Relaxed structures from a DFT study of Ru2P (Pnma)

They can include metastable forms and reference structures, such as a clean host or a free molecule. Learned potentials proposed many of the starting structures, and made any amorphous part.

A crystal (Ru2P), relaxed in rev-vdW-DF2:
{"group": "Pnma", "cell": {"a": 5.868, "b": 3.874, "c": 6.989}, "sites": [["P", "4c", 0.2494, 0.25, 0.3892], ["Ru", "4c", 0.0148, 0.75, 0.1533], ["Ru", "4c", 0.1397, 0.75, 0.5777]]}
